Relaxed structures from a DFT study of gaseous Os(OH)2; name: dihydroxoosmium

They can include metastable forms and fragments. An ion may have rearranged or come apart. Learned potentials proposed many of the starting structures.

The neutral form of Os(OH)2 (2 H, 2 O and 1 Os atoms, triplet), relaxed in ωB97X-D3(BJ):
5
pbc="F F F"
Os 0.046 0.145 -0.253
O 1.762 0.254 0.411
H 2.414 -0.453 0.412
O -1.747 -0.203 -0.498
H -2.476 0.257 -0.072

The cation of Os(OH)2 (2 H, 2 O and 1 Os atoms, charge +1, doublet), relaxed in ωB97X-D3(BJ):
5
pbc="F F F"
Os 0.043 0.178 -0.229
O 1.723 -0.025 0.165
H 2.563 -0.29 0.573
O -1.692 0.154 -0.329
H -2.637 -0.017 -0.18

The anion of Os(OH)2 (2 H, 2 O and 1 Os atoms, charge -1, quartet), relaxed in ωB97X-D3(BJ):
5
pbc="F F F"
Os 0.035 0.111 -0.198
O 1.937 0.383 0.238
H 2.303 -0.427 0.607
O -1.856 -0.125 -0.703
H -2.419 0.058 0.056
